Relaxed crystal structures

AlSbCl8 (Cmcm), relaxed in r2SCAN+D4:
{"group": "Cmcm", "cell": {"a": 7.861, "b": 17.373, "c": 8.283}, "sites": [["Al", "4c", 0, 0.184, 0.25], ["Sb", "4c", 0, 0.3882, 0.25], ["Cl", "8f", 0, 0.1213, 0.0354], ["Cl", "8f", 0, 0.3705, 0.53], ["Cl", "8g", 0.2112, 0.2702, 0.25], ["Cl", "8g", 0.226, 0.4726, 0.25]]}

Hg3Al2Cl8 (P-1), relaxed in r2SCAN+D4:
{"group": "P-1", "cell": {"a": 6.252, "b": 6.146, "c": 10.857, "alpha": 76.77, "beta": 100.02, "gamma": 108.25}, "sites": [["Hg", "1a", 0, 0, 0], ["Hg", "2i", 0.2398, 0.1352, 0.2036], ["Al", "2i", 0.7316, 0.5848, 0.2852], ["Cl", "2i", 0.5, 0.2876, 0.3958], ["Cl", "2i", 0.9681, 0.7836, 0.4122], ["Cl", "2i", 0.5306, 0.7846, 0.1582], ["Cl", "2i", 0.8885, 0.4512, 0.1709]]}

Hg3AlCl4 (P-1), relaxed in r2SCAN+D4:
{"group": "P-1", "cell": {"a": 6.293, "b": 9.665, "c": 10.089, "alpha": 128.14, "beta": 74.99, "gamma": 83.7}, "sites": [["Hg", "2i", 0.2944, 0.0894, 0.0254], ["Hg", "2i", 0.4672, 0.4833, 0.149], ["Hg", "2i", 0.8764, 0.2771, 0.0915], ["Al", "2i", 0.8342, 0.8099, 0.5259], ["Cl", "2i", 0.9698, 0.6713, 0.236], ["Cl", "2i", 0.6951, 0.6283, 0.5474], ["Cl", "2i", 0.119, 0.8432, 0.6076], ["Cl", "2i", 0.5643, 0.078, 0.6974]]}

Hg5Al2Cl8 (P-1), relaxed in r2SCAN+D4:
{"group": "P-1", "cell": {"a": 6.903, "b": 10.107, "c": 9.687, "alpha": 42.13, "beta": 107.68, "gamma": 99.22}, "sites": [["Hg", "1a", 0, 0, 0], ["Hg", "2i", 0.2983, 0.1213, 0.1188], ["Hg", "2i", 0.5979, 0.2788, 0.2048], ["Al", "2i", 0.1335, 0.3532, 0.3981], ["Cl", "2i", 0.0696, 0.2368, 0.2738], ["Cl", "2i", 0.8373, 0.415, 0.3858], ["Cl", "2i", 0.3093, 0.1306, 0.7267], ["Cl", "2i", 0.2872, 0.6126, 0.213]]}

Hg5Al2Cl8 (P-1), relaxed in r2SCAN+D4:
{"group": "P-1", "cell": {"a": 7.234, "b": 6.801, "c": 9.821, "alpha": 83.89, "beta": 115.67, "gamma": 76.63}, "sites": [["Hg", "1a", 0, 0, 0], ["Hg", "2i", 0.208, 0.2536, 0.1402], ["Hg", "2i", 0.3933, 0.5428, 0.2571], ["Al", "2i", 0.8231, 0.8131, 0.3079], ["Cl", "2i", 0.6331, 0.8008, 0.4274], ["Cl", "2i", 0.1536, 0.7825, 0.4533], ["Cl", "2i", 0.6743, 0.1067, 0.1426], ["Cl", "2i", -0.1933, 0.5613, 0.1929]]}

Hg7Al2Cl8 (P-1), relaxed in r2SCAN+D4:
{"group": "P-1", "cell": {"a": 8.766, "b": 6.398, "c": 9.792, "alpha": 85.33, "beta": 60.22, "gamma": 80.04}, "sites": [["Hg", "1a", 0, 0, 0], ["Hg", "2i", 0.0442, 0.6222, 0.125], ["Hg", "2i", 0.1112, 0.234, 0.2324], ["Hg", "2i", 0.1734, 0.8309, 0.348], ["Al", "2i", 0.5267, 0.3334, 0.2863], ["Cl", "2i", 0.2492, 0.376, 0.4665], ["Cl", "2i", 0.6882, 0.1358, 0.367], ["Cl", "2i", 0.6097, 0.6387, 0.2197], ["Cl", "2i", 0.5446, 0.1911, 0.0866]]}

Hg7Al2Cl8 (P-1), relaxed in r2SCAN+D4:
{"group": "P-1", "cell": {"a": 8.948, "b": 6.324, "c": 9.683, "alpha": 84.25, "beta": 59.16, "gamma": 82.54}, "sites": [["Hg", "1a", 0, 0, 0], ["Hg", "2i", 0.0451, 0.6187, 0.1287], ["Hg", "2i", 0.1092, 0.2294, 0.2429], ["Hg", "2i", 0.1795, 0.8209, 0.3531], ["Al", "2i", 0.5281, 0.3411, 0.2821], ["Cl", "2i", 0.2557, 0.3623, 0.4703], ["Cl", "2i", 0.6866, 0.148, 0.3608], ["Cl", "2i", 0.6105, 0.6563, 0.2149], ["Cl", "2i", 0.5428, 0.2055, 0.0807]]}

Hg3AlCl4 (P-1), relaxed in r2SCAN+D4:
{"group": "P-1", "cell": {"a": 8.238, "b": 6.301, "c": 9.663, "alpha": 83.68, "beta": 70.67, "gamma": 108.37}, "sites": [["Hg", "2i", 0.0259, 0.8202, 0.0638], ["Hg", "2i", 0.0912, 0.468, 0.1858], ["Hg", "2i", 0.149, 0.1164, 0.3343], ["Al", "2i", 0.5261, 0.8593, 0.2843], ["Cl", "2i", 0.236, 0.7069, 0.435], ["Cl", "2i", 0.6975, 0.7601, 0.3812], ["Cl", "2i", 0.6075, 0.2249, 0.236], ["Cl", "2i", 0.5473, 0.7417, 0.0812]]}

Hg3AlCl4 (P-1), relaxed in r2SCAN+D4:
{"group": "P-1", "cell": {"a": 7.202, "b": 6.293, "c": 10.181, "alpha": 92.57, "beta": 72.56, "gamma": 88.06}, "sites": [["Hg", "2i", 0.0453, 0.8245, 0.0548], ["Hg", "2i", 0.1048, 0.4653, 0.1713], ["Hg", "2i", 0.1595, 0.101, 0.2969], ["Al", "2i", 0.5367, 0.6517, 0.2929], ["Cl", "2i", 0.2356, 0.6898, 0.4201], ["Cl", "2i", 0.7217, 0.809, 0.3908], ["Cl", "2i", 0.6201, 0.3205, 0.2504], ["Cl", "2i", 0.5487, 0.7892, 0.1004]]}

Hg2AlCl4 (P-1), relaxed in r2SCAN+D4:
{"group": "P-1", "cell": {"a": 7.002, "b": 6.446, "c": 9.673, "alpha": 84.85, "beta": 88.77, "gamma": 63.38}, "sites": [["Hg", "2i", 0.0485, 0.8078, 0.0799], ["Hg", "2i", 0.1377, 0.4165, 0.2369], ["Al", "2i", 0.5485, 0.8182, 0.2947], ["Cl", "2i", 0.2112, 0.9828, 0.3493], ["Cl", "2i", 0.7351, 0.5448, 0.4472], ["Cl", "2i", 0.6461, 0.0895, 0.2769], ["Cl", "2i", 0.5672, 0.6829, 0.0981]]}
